Relaxed crystal structures

Ca3RhN3 (P63/m), relaxed in r2SCAN:
{"group": "P6_3/m", "cell": {"a": 7.286, "c": 4.945}, "sites": [["Ca", "6h", 0.3617, 0.0962, 0.25], ["Rh", "2c", "1/3", "2/3", 0.25], ["N", "6h", 0.1006, 0.7153, 0.25]]}

Sr3RhN3 (P63/m), relaxed in r2SCAN:
{"group": "P6_3/m", "cell": {"a": 7.675, "c": 5.297}, "sites": [["Sr", "6h", 0.363, 0.0941, 0.25], ["Rh", "2c", "1/3", "2/3", 0.25], ["N", "6h", 0.106, 0.7002, 0.25]]}

Ca3IrN3 (Cmcm), relaxed in r2SCAN:
{"group": "Cmcm", "cell": {"a": 8.499, "b": 10.345, "c": 4.948}, "sites": [["Ca", "4c", 0, 0.1067, 0.25], ["Ca", "8g", 0.2136, 0.3841, 0.25], ["Ir", "4c", 0, 0.6953, 0.25], ["N", "4c", 0, 0.8798, 0.25], ["N", "8g", 0.2061, 0.6213, 0.25]]}
